Relaxed structures from a DFT study of these cases:
- a Si dangling bond (backed by two O and one Si) with As in place of the Si near the interface of SiO2 on Si(110)
- a Si dangling bond (backed by two O and one Si) near the interface of SiO2 on Si(110)

They can include metastable forms and reference structures, such as a clean host or a free molecule. Learned potentials proposed many of the starting structures, and made any amorphous part.

A periodic cell (AsH5O73Si151, charge -2), relaxed in r2SCAN:
230
Lattice="10.8886 0 0 0 11.5491 0 -0.1241 0.8352 31.0585" pbc="T T T"
Si 1.553 4.141 0.547
Si 1.539 0.361 0.634
Si 7.968 2.205 0.649
Si 8.006 6.131 0.648
Si 2.903 6.088 0.701
Si 1.479 7.944 0.691
Si 2.768 9.916 0.725
Si 2.942 2.248 0.785
Si 8.105 9.975 0.827
Si 6.665 0.26 0.857
Si 6.717 4.184 0.865
Si 6.729 8.083 0.872
Si 0.068 4.166 2.446
Si 0.053 0.349 2.508
Si 9.542 2.251 2.454
Si 9.562 6.095 2.462
Si 0.036 8.011 2.564
Si 9.581 9.961 2.637
Si 4.112 6.091 2.716
Si 4.037 9.937 2.712
Si 5.388 0.303 2.784
Si 4.094 2.261 2.804
Si 5.447 4.171 2.799
Si 5.426 8.043 2.788
Si 1.334 0.33 4.52
Si 8.219 2.237 4.463
Si 1.325 4.174 4.487
Si 8.224 6.087 4.466
Si 1.335 8.011 4.547
Si 6.852 0.318 4.6
Si 2.674 2.252 4.629
Si 6.875 4.166 4.621
Si 2.69 6.089 4.57
Si 6.864 8.014 4.618
Si 2.672 9.942 4.594
Si 8.212 9.943 4.568
Si 9.527 2.23 6.433
Si -0.014 4.154 6.431
Si 9.524 6.083 6.439
Si -0.009 0.302 6.463
Si 5.443 0.295 6.495
Si 4.081 2.23 6.513
Si 5.454 4.143 6.501
Si 4.081 6.067 6.478
Si -0.009 7.998 6.479
Si 5.445 7.988 6.501
Si 4.079 9.922 6.493
Si 9.531 9.93 6.505
Si 1.355 0.28 8.393
Si 6.787 0.282 8.421
Si 2.709 2.201 8.414
Si 8.146 2.202 8.354
Si 1.35 4.131 8.367
Si 6.792 4.132 8.424
Si 2.713 6.048 8.389
Si 8.142 6.055 8.357
Si 1.36 7.98 8.402
Si 6.784 7.982 8.432
Si 2.715 9.9 8.41
Si 8.142 9.901 8.403
Si 4.052 2.186 10.34
Si 9.5 2.183 10.282
Si -0.039 4.108 10.273
Si 5.41 4.105 10.329
Si 4.059 6.038 10.32
Si 9.5 6.042 10.282
Si -0.026 7.954 10.317
Si 5.41 7.96 10.346
Si 9.504 9.881 10.319
Si -0.033 11.802 10.298
Si 5.407 11.806 10.323
Si 4.052 9.887 10.351
Si 2.661 2.157 12.231
Si 8.125 2.153 12.191
Si 1.311 4.096 12.206
Si 6.772 4.09 12.245
Si 2.676 6.012 12.22
Si 8.127 6.014 12.196
Si 8.135 9.854 12.232
Si 1.31 11.782 12.24
Si 6.771 11.779 12.236
Si 1.312 7.939 12.265
Si 6.764 7.946 12.277
Si 2.674 9.857 12.27
Si 4.041 2.124 14.131
Si 9.487 2.137 14.103
Si 5.378 4.05 14.147
Si 10.828 4.063 14.121
Si 4.05 6.004 14.128
Si 9.468 5.999 14.119
Si 5.387 11.758 14.143
Si 5.376 7.931 14.199
Si 10.827 7.917 14.191
Si 4.005 9.846 14.224
Si 9.464 9.837 14.176
Si -0.057 11.756 14.166
Si 8.161 2.133 16.029
Si 1.419 4.036 15.957
Si 2.682 5.994 16.023
Si 8.03 5.985 15.978
Si 8.032 9.835 16.049
Si 2.735 2.094 16.067
Si 6.733 4.03 16.067
Si 1.285 11.781 16.11
Si 6.732 11.785 16.067
Si 1.274 7.903 16.157
Si 6.659 7.92 16.183
Si 2.638 9.834 16.172
Si 9.462 5.879 17.796
Si 9.59 2.268 17.925
Si 0.132 4.132 17.852
Si 9.381 9.899 17.943
Si 4.072 2.115 18.02
Si 5.403 4.049 18.024
Si 3.982 5.933 17.97
Si 10.652 7.9 18.012
Si 5.405 11.725 18.008
Si 10.797 11.756 18.034
Si 5.252 7.878 18.145
Si 3.935 9.901 18.173
O 8.559 5.462 19.132
H 3.163 2.115 19.208
O 8.555 2.701 19.151
O 0.941 4.299 19.306
O 3.014 5.942 19.309
O 6.403 11.65 19.333
O 6.331 4.078 19.408
O 8.521 10.023 19.367
O 0.786 11.525 19.42
O 6.089 7.626 19.578
O 3.041 10.166 19.56
Si 7.919 4.086 19.704
Si 1.844 5.304 20.208
Si 7.416 10.8 20.247
As 10.794 7.854 20.45
Si 1.692 10.578 20.372
O 0.98 6.491 20.885
O 0.968 9.226 20.896
Si 6.111 8.139 21.099
O 6.653 9.664 21.116
O 8.263 4.086 21.266
O 8.083 11.847 21.293
O 2.498 4.468 21.428
O 1.926 11.427 21.736
O 4.635 8.167 21.782
O 6.994 7.167 22.077
O 4.956 3.952 22.345
O 3.099 2.072 22.364
Si 3.357 3.665 22.5
Si 8.729 4.57 22.71
Si 7.707 0.803 22.78
O 6.617 1.988 22.787
O 9.199 6.128 22.784
Si 2.085 0.951 22.928
O 9.971 3.689 23.223
Si 8.119 7.246 23.257
O 0.712 1.659 23.433
Si 6.09 3.394 23.373
Si 4.472 8.306 23.385
O 8.442 8.844 23.411
O 9.042 1.243 23.556
O 7.376 4.354 23.601
O 7.026 11.138 23.569
O 3.251 9.278 23.749
H 0.454 9.543 23.905
Si 10.214 2.27 23.964
O 2.944 4.039 24.035
O 4.137 6.843 24.008
O 5.852 8.884 24.026
Si 7.255 9.681 24.181
O 2.691 11.75 24.235
O 0.839 9.876 24.719
O 5.348 3.255 24.817
O 7.845 6.84 24.823
Si 2.418 10.235 24.754
Si 3.9 3.787 25.329
Si 3.619 6.688 25.54
O 10.124 2.53 25.569
O 2.021 6.952 25.627
O 7.641 9.892 25.737
O 10.296 7.159 25.911
O 9.082 4.885 26.118
O 4.012 5.217 26.09
Si 8.824 6.483 26.072
H 6.75 12.236 26.248
O 3.267 2.671 26.291
O 2.899 10.037 26.289
O 4.378 7.838 26.374
Si 9.484 3.447 26.746
Si 0.818 7.067 26.7
Si 6.825 10.869 26.761
O 5.353 10.266 26.924
Si 4.104 9.279 27.063
O 8.154 2.811 27.424
O 8.141 7.058 27.415
O 1.394 1.325 27.588
Si 2.672 2.296 27.736
O 0.892 5.786 27.664
O 1.047 8.325 27.674
O 10.512 3.604 27.989
O 7.521 10.859 28.216
O 9.895 12.038 28.354
O 2.208 3.66 28.479
O 9.726 9.435 28.515
O 3.771 1.512 28.631
Si 0.824 4.493 28.606
O 3.897 8.93 28.628
O 7.408 4.98 28.7
Si 7.476 3.382 28.788
Si 7.439 6.579 28.787
Si 0.57 12.14 28.768
O 5.951 2.873 28.854
O 5.929 7.169 28.862
Si 0.404 9.195 28.86
O 1.151 10.633 28.916
Si 8.966 10.815 28.896
Si 4.793 8.028 29.647
Si 4.83 2.093 29.71
O 8.332 2.95 30.102
O 8.323 7.021 30.081
O 0.705 1.354 30.188
O 0.596 4.895 30.152
O 0.534 8.528 30.319
O 3.789 7.037 30.438
O 8.872 10.916 30.495
O 5.561 0.936 30.564
O 5.56 9.034 30.644
H 3.575 10.756 30.631
O 4.027 3.083 30.7
H 5.637 5.075 30.787

A periodic cell (AsH5O73Si151, charge -2), relaxed in r2SCAN:
230
Lattice="10.8886 0 0 0 11.5491 0 -0.1241 0.8352 31.0585" pbc="T T T"
Si 1.541 0.366 0.639
Si 7.971 2.213 0.65
Si 1.557 4.144 0.555
Si 2.906 6.093 0.705
Si 8.01 6.138 0.655
Si 1.481 7.949 0.704
Si 2.77 9.921 0.73
Si 2.945 2.252 0.789
Si 8.108 9.982 0.832
Si 6.67 0.268 0.86
Si 6.72 4.191 0.869
Si 6.732 8.09 0.878
Si 0.056 0.355 2.512
Si 9.544 2.257 2.456
Si 0.071 4.172 2.452
Si 9.565 6.101 2.468
Si 0.038 8.017 2.575
Si 9.584 9.967 2.642
Si 4.114 6.097 2.72
Si 4.04 9.943 2.717
Si 5.391 0.309 2.786
Si 4.096 2.267 2.808
Si 5.449 4.177 2.803
Si 5.428 8.049 2.793
Si 1.335 0.336 4.525
Si 8.22 2.243 4.466
Si 1.327 4.18 4.492
Si 8.224 6.092 4.471
Si 6.853 0.323 4.604
Si 2.675 2.258 4.633
Si 6.876 4.171 4.625
Si 2.691 6.094 4.574
Si 1.338 8.017 4.556
Si 6.865 8.02 4.624
Si 2.674 9.948 4.598
Si 8.213 9.948 4.572
Si 9.527 2.234 6.435
Si -0.013 4.158 6.435
Si 9.524 6.088 6.444
Si -0.008 0.307 6.465
Si 5.444 0.299 6.498
Si 4.081 2.234 6.517
Si 5.454 4.147 6.504
Si 4.081 6.072 6.482
Si -0.009 8.002 6.485
Si 5.445 7.993 6.505
Si 4.079 9.927 6.497
Si 9.531 9.935 6.509
Si 1.355 0.283 8.396
Si 6.787 0.286 8.424
Si 2.708 2.205 8.417
Si 8.145 2.205 8.356
Si 1.35 4.135 8.37
Si 6.792 4.136 8.427
Si 2.712 6.051 8.393
Si 8.141 6.059 8.36
Si 1.359 7.983 8.408
Si 6.783 7.986 8.436
Si 2.714 9.904 8.413
Si 8.141 9.905 8.406
Si 4.051 2.189 10.343
Si 9.498 2.187 10.284
Si -0.04 4.112 10.275
Si 5.409 4.109 10.332
Si 4.057 6.041 10.323
Si 9.498 6.046 10.285
Si -0.027 7.958 10.321
Si 5.408 7.963 10.35
Si 9.502 9.884 10.322
Si -0.035 11.805 10.301
Si 5.406 11.809 10.325
Si 4.05 9.89 10.353
Si 2.658 2.16 12.232
Si 8.122 2.157 12.192
Si 1.31 4.1 12.208
Si 6.769 4.093 12.247
Si 2.674 6.015 12.224
Si 8.124 6.018 12.198
Si 8.133 9.857 12.235
Si 1.308 11.785 12.242
Si 6.769 11.782 12.237
Si 1.311 7.942 12.268
Si 6.762 7.949 12.282
Si 2.672 9.86 12.271
Si 4.038 2.127 14.132
Si 9.485 2.141 14.103
Si 5.375 4.054 14.149
Si 10.827 4.068 14.122
Si 4.047 6.008 14.133
Si 9.465 6.003 14.122
Si 5.385 11.762 14.143
Si 5.374 7.935 14.204
Si 10.826 7.921 14.194
Si 4.003 9.85 14.226
Si 9.463 9.839 14.178
Si 10.829 11.76 14.167
Si 8.162 2.139 16.029
Si 1.416 4.04 15.958
Si 2.678 5.998 16.027
Si 8.026 5.989 15.981
Si 2.731 2.097 16.068
Si 6.73 4.034 16.069
Si 8.031 9.838 16.053
Si 1.282 11.785 16.111
Si 6.737 11.791 16.062
Si 1.269 7.906 16.163
Si 6.657 7.924 16.189
Si 2.634 9.838 16.172
Si 9.458 5.881 17.799
Si 9.587 2.269 17.927
Si 0.128 4.134 17.853
Si 9.377 9.902 17.95
Si 4.071 2.117 18.019
Si 5.399 4.053 18.027
Si 3.976 5.937 17.976
Si 10.646 7.9 18.017
Si 5.412 11.734 18.001
Si 10.795 11.758 18.037
Si 5.245 7.883 18.151
Si 3.942 9.914 18.165
O 8.553 5.465 19.134
H 3.165 2.112 19.209
O 8.552 2.704 19.152
O 0.938 4.297 19.305
O 3.01 5.941 19.316
O 6.401 11.655 19.331
O 6.327 4.079 19.411
O 8.516 10.027 19.373
O 0.788 11.528 19.42
O 6.068 7.632 19.592
O 3.067 10.208 19.554
Si 7.915 4.087 19.706
Si 1.836 5.303 20.212
Si 7.411 10.806 20.251
Si 1.71 10.589 20.367
As 10.806 7.871 20.457
O 0.967 6.486 20.888
O 1.022 9.212 20.857
Si 6.089 8.152 21.111
O 6.644 9.672 21.121
O 8.259 4.088 21.268
O 8.073 11.856 21.296
O 2.484 4.465 21.433
O 1.938 11.439 21.728
O 4.611 8.194 21.792
O 6.96 7.175 22.096
O 3.098 2.075 22.383
O 4.943 3.966 22.35
Si 3.346 3.668 22.507
Si 8.72 4.581 22.71
Si 7.696 0.818 22.781
O 6.603 2.001 22.785
O 9.18 6.143 22.777
Si 2.072 0.952 22.93
O 9.965 3.71 23.233
Si 8.098 7.255 23.262
O 0.702 1.674 23.419
Si 6.079 3.406 23.374
Si 4.445 8.324 23.395
O 8.414 8.851 23.418
O 9.025 1.269 23.558
O 7.367 4.367 23.601
O 7.013 11.156 23.574
O 3.205 9.264 23.775
Si 10.208 2.283 23.962
O 2.933 4.051 24.041
O 4.13 6.853 24.015
O 5.821 8.912 24.036
Si 7.233 9.697 24.183
O 2.668 11.759 24.248
H 0.387 9.164 24.616
O 0.786 10.036 24.648
O 5.34 3.271 24.82
O 7.851 6.846 24.833
Si 2.385 10.249 24.765
Si 3.891 3.796 25.333
Si 3.619 6.7 25.548
O 10.127 2.539 25.57
O 2.018 6.979 25.644
O 7.626 9.903 25.739
O 10.31 7.191 25.915
O 9.114 4.904 26.131
O 3.996 5.226 26.099
Si 8.835 6.498 26.079
O 3.264 2.678 26.297
O 2.886 10.024 26.295
H 6.745 12.251 26.257
O 4.385 7.842 26.384
Si 9.491 3.454 26.749
Si 0.823 7.057 26.73
Si 6.816 10.883 26.766
O 5.341 10.284 26.93
Si 4.102 9.286 27.068
O 8.151 2.829 27.419
O 8.158 7.07 27.424
O 1.4 1.32 27.593
Si 2.676 2.293 27.741
O 0.887 5.767 27.668
O 1.042 8.316 27.703
O 10.513 3.59 28
O 7.518 10.866 28.219
O 9.895 12.043 28.356
O 2.209 3.653 28.492
O 9.723 9.441 28.519
O 3.779 1.512 28.632
Si 0.823 4.477 28.621
O 3.898 8.936 28.634
O 7.408 4.992 28.699
Si 7.477 3.394 28.788
Si 7.446 6.591 28.794
Si 0.57 12.142 28.774
O 5.952 2.883 28.856
O 5.937 7.183 28.865
Si 0.396 9.199 28.88
O 1.147 10.634 28.926
Si 8.963 10.822 28.899
Si 4.836 2.098 29.713
Si 4.797 8.037 29.652
O 8.334 2.961 30.101
O 8.33 7.027 30.088
O 0.705 1.359 30.192
O 0.595 4.894 30.161
O 0.52 8.536 30.34
O 3.794 7.043 30.441
O 8.872 10.923 30.497
O 5.569 0.941 30.565
H 3.575 10.76 30.635
O 4.03 3.085 30.703
O 5.562 9.042 30.651
H 5.642 5.083 30.79

A periodic cell (AsH5O73Si151), relaxed in r2SCAN:
230
Lattice="10.8886 0 0 0 11.5491 0 -0.1241 0.8352 31.0585" pbc="T T T"
Si 1.528 4.099 0.529
Si 1.505 0.318 0.609
Si 7.93 2.159 0.621
Si 7.963 6.084 0.636
Si 2.87 6.048 0.678
Si 1.441 7.9 0.67
Si 2.728 9.87 0.702
Si 6.631 0.209 0.827
Si 2.911 2.201 0.762
Si 6.676 4.134 0.843
Si 8.075 9.927 0.803
Si 6.692 8.037 0.856
Si 9.506 2.2 2.429
Si 0.033 4.115 2.429
Si 9.523 6.04 2.447
Si 0.017 0.298 2.489
Si -0.002 7.958 2.549
Si 9.545 9.909 2.618
Si 4.074 6.041 2.696
Si 3.996 9.884 2.69
Si 5.35 0.249 2.759
Si 4.055 2.207 2.785
Si 5.404 4.12 2.778
Si 5.386 7.994 2.773
Si 8.187 2.195 4.446
Si 1.295 0.281 4.503
Si 1.289 4.125 4.471
Si 8.191 6.041 4.455
Si 1.3 7.963 4.53
Si 6.819 0.27 4.573
Si 2.639 2.205 4.614
Si 6.838 4.12 4.595
Si 2.656 6.043 4.555
Si 6.831 7.97 4.597
Si 2.638 9.897 4.577
Si 8.183 9.899 4.554
Si 9.499 2.194 6.416
Si 10.85 4.124 6.423
Si 9.497 6.048 6.426
Si 5.425 0.275 6.476
Si 10.856 0.273 6.453
Si 4.058 2.201 6.491
Si 5.434 4.121 6.487
Si 4.058 6.041 6.458
Si 5.426 7.968 6.489
Si 10.856 7.967 6.471
Si 4.056 9.896 6.468
Si 9.507 9.896 6.489
Si 1.344 0.271 8.377
Si 6.772 0.271 8.402
Si 2.701 2.199 8.407
Si 8.135 2.196 8.351
Si 1.336 4.121 8.353
Si 6.776 4.121 8.411
Si 2.705 6.043 8.385
Si 8.131 6.049 8.359
Si 1.345 7.968 8.39
Si 6.769 7.971 8.42
Si 2.706 9.894 8.403
Si 8.132 9.894 8.401
Si 4.053 2.196 10.332
Si 9.502 2.193 10.274
Si -0.03 4.124 10.278
Si 5.416 4.121 10.333
Si 4.056 6.046 10.315
Si 9.5 6.05 10.28
Si -0.018 7.969 10.32
Si 4.054 9.893 10.342
Si 9.507 9.891 10.312
Si -0.024 11.817 10.302
Si 5.414 11.819 10.325
Si 5.417 7.972 10.351
Si 2.676 2.194 12.24
Si 8.14 2.191 12.201
Si 1.325 4.128 12.209
Si 6.785 4.122 12.245
Si 2.693 6.049 12.231
Si 8.144 6.051 12.21
Si 8.157 9.892 12.24
Si 1.324 11.812 12.242
Si 6.786 11.807 12.235
Si 1.33 7.972 12.266
Si 6.783 7.98 12.278
Si 2.693 9.896 12.273
Si 4.065 2.178 14.135
Si 9.513 2.189 14.107
Si -0.03 4.118 14.134
Si 4.079 6.063 14.136
Si 9.495 6.054 14.132
Si 5.408 4.108 14.16
Si -0.025 7.971 14.208
Si 5.412 7.989 14.21
Si 4.033 9.899 14.224
Si 9.495 9.887 14.18
Si -0.027 11.813 14.176
Si 5.416 11.816 14.15
Si 8.199 2.197 16.039
Si 1.455 4.1 15.965
Si 8.063 6.048 15.996
Si 2.715 6.059 16.033
Si 2.769 2.158 16.081
Si 6.769 4.093 16.077
Si 8.07 9.897 16.062
Si 1.32 11.843 16.119
Si 6.776 11.849 16.064
Si 1.305 7.961 16.175
Si 6.695 7.982 16.195
Si 2.671 9.895 16.182
Si 9.495 5.934 17.814
Si 9.626 2.322 17.939
Si 0.166 4.187 17.863
Si 4.114 2.175 18.032
Si 5.436 4.115 18.04
Si 4.007 5.992 17.985
Si 10.684 7.951 18.034
Si 9.413 9.947 17.963
Si 5.455 11.79 18.01
Si -0.059 11.808 18.052
Si 5.278 7.935 18.163
Si 3.985 9.969 18.171
O 8.578 2.762 19.141
O 8.592 5.518 19.142
H 3.202 2.17 19.215
O 0.981 4.344 19.303
O 3.033 5.999 19.311
O 6.448 11.698 19.324
O 6.363 4.143 19.413
O 8.546 10.064 19.373
O 0.827 11.566 19.42
O 3.112 10.275 19.547
O 6.096 7.666 19.591
Si 7.95 4.142 19.723
Si 1.876 5.344 20.224
Si 7.439 10.837 20.262
Si 1.753 10.633 20.374
As -0.039 7.912 20.487
O 1.088 9.238 20.837
O 1 6.522 20.896
Si 6.106 8.18 21.119
O 6.656 9.702 21.108
O 8.296 4.125 21.276
O 8.101 11.881 21.302
O 2.532 4.494 21.423
O 1.968 11.472 21.731
O 4.623 8.214 21.783
O 6.982 7.199 22.088
O 3.127 2.098 22.377
O 4.974 3.986 22.356
Si 3.378 3.69 22.51
Si 8.745 4.603 22.732
Si 7.719 0.835 22.793
O 6.628 2.018 22.788
O 9.197 6.168 22.793
Si 2.103 0.981 22.941
O 9.99 3.728 23.244
Si 8.104 7.272 23.274
O 0.732 1.701 23.422
Si 6.1 3.418 23.387
Si 4.444 8.336 23.39
O 8.419 8.866 23.439
O 9.055 1.28 23.556
O 7.388 4.377 23.611
O 7.033 11.171 23.578
O 3.2 9.274 23.766
Si 10.233 2.296 23.964
O 2.948 4.066 24.038
O 4.13 6.86 24.001
O 5.82 8.93 24.025
Si 7.232 9.712 24.195
O 2.694 11.773 24.25
H 0.363 9.214 24.62
O 0.782 10.077 24.613
O 5.349 3.274 24.826
O 7.833 6.848 24.836
Si 2.382 10.263 24.754
Si 3.898 3.8 25.334
Si 3.615 6.697 25.532
O 10.14 2.537 25.572
O 2.011 6.962 25.626
O 7.598 9.912 25.757
O 10.295 7.168 25.91
O 9.088 4.888 26.125
O 4.003 5.231 26.098
Si 8.818 6.482 26.074
H 6.704 0.706 26.281
O 3.253 2.681 26.289
O 2.858 10.017 26.29
O 4.374 7.845 26.368
Si 9.473 3.44 26.739
Si 0.815 7.031 26.709
Si 6.778 10.884 26.781
O 5.306 10.284 26.957
Si 4.072 9.277 27.062
O 8.133 2.801 27.4
O 8.14 7.042 27.426
O 1.373 1.297 27.571
Si 2.651 2.271 27.719
O 0.886 5.742 27.653
O 1.028 8.29 27.686
O 10.48 3.577 28.004
O 7.482 10.855 28.237
O 9.866 12.017 28.347
O 2.183 3.617 28.498
O 9.695 9.413 28.495
O 3.745 1.475 28.612
Si 0.803 4.455 28.602
O 3.858 8.899 28.625
O 7.378 4.953 28.705
Si 0.544 12.114 28.746
O 5.93 2.837 28.847
Si 7.453 3.354 28.765
Si 7.417 6.552 28.779
O 5.908 7.143 28.859
Si 0.369 9.171 28.852
O 1.119 10.607 28.919
Si 8.938 10.793 28.884
Si 4.759 7.994 29.628
Si 4.807 2.049 29.686
O 8.303 2.911 30.086
O 0.567 4.872 30.148
O 8.295 6.984 30.085
O 0.675 1.327 30.173
O 0.482 8.499 30.315
O 3.762 6.995 30.427
O 5.53 0.884 30.542
O 8.861 10.873 30.492
O 5.514 8.995 30.645
H 3.545 10.705 30.618
O 4.009 3.026 30.699
H 5.59 5.03 30.772

A periodic cell (AsH5O73Si151), relaxed in r2SCAN:
230
Lattice="10.8886 0 0 0 11.5491 0 -0.1241 0.8352 31.0585" pbc="T T T"
Si 1.524 4.1 0.527
Si 1.505 0.32 0.61
Si 7.927 2.158 0.626
Si 7.961 6.083 0.635
Si 2.867 6.048 0.681
Si 1.44 7.901 0.663
Si 2.727 9.871 0.702
Si 6.627 0.209 0.83
Si 2.908 2.204 0.764
Si 6.674 4.133 0.845
Si 8.072 9.928 0.803
Si 6.69 8.037 0.855
Si 9.504 2.2 2.432
Si 0.031 4.115 2.428
Si 9.521 6.04 2.445
Si 0.015 0.298 2.489
Si -0.004 7.959 2.543
Si 9.543 9.909 2.618
Si 4.072 6.042 2.698
Si 3.994 9.885 2.691
Si 5.347 0.25 2.761
Si 4.053 2.208 2.786
Si 5.402 4.12 2.78
Si 5.384 7.995 2.773
Si 8.185 2.195 4.449
Si 1.294 0.281 4.504
Si 1.287 4.126 4.47
Si 8.189 6.042 4.454
Si 1.297 7.964 4.527
Si 6.817 0.27 4.575
Si 2.637 2.205 4.615
Si 6.836 4.121 4.596
Si 2.654 6.043 4.555
Si 6.829 7.97 4.597
Si 2.636 9.896 4.578
Si 8.182 9.9 4.554
Si 9.498 2.194 6.418
Si 10.848 4.124 6.423
Si 9.495 6.049 6.426
Si 5.423 0.275 6.477
Si 10.854 0.274 6.454
Si 4.056 2.202 6.492
Si 5.432 4.122 6.488
Si 4.056 6.042 6.458
Si 5.424 7.968 6.489
Si 10.854 7.967 6.469
Si 4.054 9.896 6.469
Si 9.505 9.896 6.49
Si 1.342 0.271 8.377
Si 6.77 0.271 8.403
Si 2.7 2.199 8.408
Si 8.133 2.196 8.353
Si 1.334 4.122 8.354
Si 6.774 4.122 8.412
Si 2.703 6.044 8.385
Si 8.13 6.05 8.359
Si 1.343 7.968 8.389
Si 6.767 7.971 8.421
Si 2.704 9.895 8.404
Si 8.13 9.895 8.401
Si 4.051 2.196 10.333
Si 9.5 2.193 10.275
Si -0.032 4.124 10.278
Si 5.414 4.121 10.333
Si 4.054 6.047 10.316
Si 9.498 6.051 10.28
Si -0.02 7.97 10.319
Si 4.052 9.893 10.343
Si 9.506 9.891 10.312
Si -0.025 11.818 10.303
Si 5.412 11.819 10.327
Si 5.415 7.972 10.351
Si 2.675 2.194 12.242
Si 8.139 2.191 12.202
Si 1.323 4.127 12.211
Si 6.784 4.122 12.245
Si 2.691 6.049 12.232
Si 8.143 6.051 12.21
Si 8.155 9.892 12.24
Si 1.322 11.813 12.243
Si 6.785 11.807 12.237
Si 1.328 7.973 12.265
Si 6.782 7.98 12.277
Si 2.691 9.896 12.275
Si 4.064 2.178 14.137
Si 9.51 2.188 14.11
Si -0.032 4.117 14.136
Si 4.079 6.063 14.134
Si 9.494 6.055 14.132
Si 5.408 4.108 14.161
Si -0.027 7.972 14.207
Si 5.41 7.99 14.209
Si 4.032 9.9 14.226
Si 9.493 9.888 14.181
Si -0.028 11.813 14.177
Si 5.414 11.817 14.152
Si 8.194 2.195 16.042
Si 1.455 4.101 15.967
Si 8.062 6.049 15.996
Si 2.716 6.058 16.032
Si 2.769 2.159 16.083
Si 6.768 4.093 16.078
Si 8.067 9.898 16.062
Si 1.321 11.843 16.121
Si 6.767 11.846 16.072
Si 1.307 7.962 16.172
Si 6.694 7.984 16.194
Si 2.671 9.896 16.185
Si 9.496 5.937 17.812
Si 9.624 2.326 17.94
Si 0.166 4.19 17.865
Si 4.112 2.176 18.036
Si 5.437 4.114 18.041
Si 4.009 5.992 17.983
Si 10.687 7.955 18.029
Si 9.413 9.95 17.96
Si 5.444 11.786 18.022
Si -0.061 11.811 18.052
Si 5.281 7.934 18.164
Si 3.974 9.96 18.184
O 8.578 2.765 19.143
O 8.594 5.522 19.142
H 3.196 2.178 19.217
O 0.977 4.35 19.307
O 3.035 5.998 19.309
O 6.447 11.699 19.329
O 6.365 4.147 19.414
O 8.549 10.064 19.371
O 0.822 11.571 19.423
O 6.108 7.664 19.585
O 3.081 10.235 19.556
Si 7.952 4.146 19.724
Si 1.88 5.348 20.225
Si 7.442 10.837 20.262
Si 1.73 10.627 20.383
As -0.056 7.898 20.479
O 1.011 6.533 20.896
O 1.022 9.259 20.879
Si 6.121 8.174 21.115
O 6.661 9.7 21.106
O 8.3 4.13 21.276
O 8.109 11.877 21.302
O 2.537 4.499 21.424
O 1.95 11.463 21.743
O 4.64 8.199 21.78
O 7.007 7.199 22.078
O 3.123 2.098 22.365
O 4.98 3.978 22.352
Si 3.382 3.69 22.508
Si 8.749 4.6 22.735
Si 7.726 0.828 22.795
O 6.639 2.014 22.79
O 9.21 6.162 22.801
Si 2.109 0.983 22.945
O 9.99 3.716 23.239
Si 8.118 7.271 23.275
O 0.736 1.691 23.437
Si 6.106 3.414 23.386
Si 4.463 8.328 23.387
O 8.439 8.867 23.434
O 9.067 1.262 23.557
O 7.391 4.375 23.61
O 7.038 11.162 23.575
O 3.233 9.289 23.749
H 0.423 9.584 23.918
Si 10.234 2.291 23.971
O 2.954 4.059 24.036
O 4.136 6.858 23.999
O 5.843 8.914 24.022
Si 7.247 9.706 24.196
O 2.706 11.767 24.244
O 0.824 9.918 24.723
O 5.354 3.265 24.824
O 7.827 6.85 24.83
Si 2.408 10.253 24.756
Si 3.905 3.797 25.334
Si 3.613 6.692 25.529
O 10.135 2.534 25.576
O 2.012 6.943 25.613
O 7.611 9.911 25.757
O 10.282 7.142 25.911
O 9.053 4.875 26.116
O 4.016 5.228 26.093
Si 8.807 6.474 26.072
O 3.257 2.68 26.288
O 2.876 10.042 26.293
H 6.702 12.248 26.278
O 4.365 7.846 26.364
Si 9.466 3.441 26.741
Si 0.81 7.048 26.686
Si 6.787 10.878 26.783
O 5.322 10.266 26.965
Si 4.075 9.276 27.066
O 8.136 2.79 27.411
O 8.124 7.037 27.422
O 1.37 1.308 27.57
Si 2.648 2.28 27.719
O 0.892 5.768 27.655
O 1.033 8.307 27.663
O 10.48 3.598 27.996
O 7.488 10.859 28.239
O 9.869 12.021 28.35
O 2.182 3.631 28.488
O 9.7 9.415 28.498
O 3.739 1.481 28.615
Si 0.805 4.477 28.593
O 3.855 8.897 28.628
O 7.379 4.948 28.711
Si 0.547 12.119 28.746
Si 7.454 3.349 28.771
Si 7.411 6.547 28.779
Si 0.378 9.174 28.837
O 5.93 2.834 28.851
O 5.901 7.134 28.862
O 1.125 10.613 28.916
Si 8.944 10.794 28.887
Si 4.756 7.991 29.63
Si 4.803 2.051 29.689
O 8.303 2.907 30.093
O 0.569 4.878 30.144
O 8.29 6.984 30.084
O 0.678 1.331 30.174
O 0.497 8.497 30.3
O 3.76 6.993 30.431
O 5.523 0.885 30.547
O 8.863 10.875 30.495
O 5.513 8.993 30.645
H 3.546 10.706 30.62
O 4.006 3.031 30.702
H 5.588 5.029 30.775
